Relaxed crystal structures

Ta3SiTe6 (Pc), relaxed in r2SCAN+rVV10:
{"group": "Pc", "cell": {"a": 7.455, "b": 11.514, "c": 6.37, "beta": 106.46}, "sites": [["Ta", "2a", 0, 0.7191, 0.135], ["Ta", "2a", -0.0001, 0.9377, 0.3614], ["Ta", "2a", -0.001, 0.4145, 0.1642], ["Si", "2a", 0, 0.1748, 0.255], ["Te", "2a", 0.263, 0.5687, 0.07], ["Te", "2a", 0.7359, 0.5693, 0.8967], ["Te", "2a", 0.2615, 0.9071, 0.12], ["Te", "2a", 0.7376, 0.9073, 0.9456], ["Te", "2a", 0.2544, 0.253, 0.0621], ["Te", "2a", 0.7461, 0.2525, 0.8932]]}

Ta3WTe2 (P4mm), relaxed in r2SCAN+rVV10:
{"group": "P4mm", "cell": {"a": 3.389, "c": 11.025}, "sites": [["Te", "1a", 0, 0, 0.148], ["Ta", "1b", 0.5, 0.5, 0.2935], ["W", "1a", 0, 0, 0.4267], ["Ta", "1b", 0.5, 0.5, 0.5669], ["Ta", "1a", 0, 0, 0.7065], ["Te", "1b", 0.5, 0.5, 0.8499]]}

TaTe (P4/nmm), relaxed in r2SCAN+rVV10:
{"group": "P4/nmm", "origin": 2, "cell": {"a": 3.494, "c": 7.79}, "sites": [["Ta", "2c", 0.25, 0.25, 0.9078], ["Te", "2c", 0.25, 0.25, 0.2917]]}

Ta2Te3 (C2/m), no spin, relaxed in r2SCAN+rVV10:
{"group": "C2/m", "cell": {"a": 20.536, "b": 3.518, "c": 12.293, "beta": 143.42}, "sites": [["Ta", "4i", 0.0835, 0, 0.0222], ["Ta", "4i", 0.7279, 0, 0.0675], ["Te", "4i", 0.6032, 0, 0.234], ["Te", "4i", 0.3104, 0, 0.3329], ["Te", "4i", 0.0695, 0, 0.778]]}

HfTa3Te6 (Cm), relaxed in r2SCAN+rVV10:
{"group": "Cm", "cell": {"a": 21.028, "b": 3.564, "c": 12.403, "beta": 144.01}, "sites": [["Hf", "2a", 0.0835, 0, 0.0222], ["Ta", "2a", 0.9173, 0, 0.9805], ["Ta", "2a", 0.7371, 0, 0.0704], ["Ta", "2a", 0.2784, 0, 0.9401], ["Te", "2a", 0.6013, 0, 0.2373], ["Te", "2a", 0.3919, 0, 0.7624], ["Te", "2a", 0.3138, 0, 0.3323], ["Te", "2a", 0.693, 0, 0.6722], ["Te", "2a", 0.0768, 0, 0.7817], ["Te", "2a", 0.9357, 0, 0.2296]]}

Ta4AsTe5 (C2/m), relaxed in r2SCAN+rVV10:
{"group": "C2/m", "cell": {"a": 14.471, "b": 3.489, "c": 20.296, "beta": 89.95}, "sites": [["Ta", "4i", 0.2813, 0, 0.173], ["Ta", "4i", 0.8059, 0, 0.0512], ["Te", "4i", 0.885, 0, 0.2587], ["Te", "4i", 0.4435, 0, 0.0924], ["As", "4i", 0.1738, 0, 0.0724], ["Ta", "4i", 0.7488, 0, 0.6796], ["Ta", "4i", 0.2796, 0, 0.5562], ["Te", "4i", 0.3514, 0, 0.7664], ["Te", "4i", 0.911, 0, 0.6068], ["Te", "4i", 0.6319, 0, 0.5708]]}

Ta5WTe4 (C2/m), no spin, relaxed in r2SCAN+rVV10:
{"group": "C2/m", "cell": {"a": 39.042, "b": 3.401, "c": 6.737, "beta": 93.01}, "sites": [["W", "2a", 0, 0, 0], ["W", "2c", 0, 0, 0.5], ["Ta", "4i", 0.5394, 0, 0.2623], ["Ta", "4i", 0.5393, 0, 0.7615], ["Ta", "4i", 0.0792, 0, 0.0235], ["Ta", "4i", 0.0798, 0, 0.5246], ["Te", "4i", 0.6193, 0, 0.287], ["Te", "4i", 0.6194, 0, 0.785], ["Te", "4i", 0.1961, 0, 0.0542], ["Te", "4i", 0.7103, 0, 0.5557], ["Ta", "4i", 0.7487, 0, 0.1864]]}

Nb3SiTe6 (Pc), relaxed in r2SCAN+rVV10:
{"group": "Pc", "cell": {"a": 7.41, "b": 11.589, "c": 6.388, "beta": 106.41}, "sites": [["Nb", "2a", 0, 0.7188, 0.135], ["Nb", "2a", 0.0002, 0.938, 0.3607], ["Nb", "2a", 0.9989, 0.4143, 0.163], ["Si", "2a", 0.0002, 0.1752, 0.2544], ["Te", "2a", 0.2641, 0.568, 0.0692], ["Te", "2a", 0.7349, 0.5686, 0.8972], ["Te", "2a", 0.262, 0.9058, 0.1187], ["Te", "2a", 0.7374, 0.9063, 0.9461], ["Te", "2a", 0.2557, 0.2523, 0.0606], ["Te", "2a", 0.745, 0.2515, 0.8928]]}

HfTa3Te6 (Cm), relaxed in optB86b-vdW:
{"group": "Cm", "cell": {"a": 20.976, "b": 3.498, "c": 12.396, "beta": 144.04}, "sites": [["Hf", "2a", 0.0835, 0, 0.0222], ["Ta", "2a", 0.9143, 0, 0.9787], ["Ta", "2a", 0.7351, 0, 0.0745], ["Ta", "2a", 0.2742, 0, 0.9359], ["Te", "2a", 0.6005, 0, 0.2394], ["Te", "2a", 0.3881, 0, 0.7579], ["Te", "2a", 0.3166, 0, 0.3434], ["Te", "2a", 0.6866, 0, 0.6625], ["Te", "2a", 0.0738, 0, 0.7771], ["Te", "2a", 0.9342, 0, 0.2313]]}
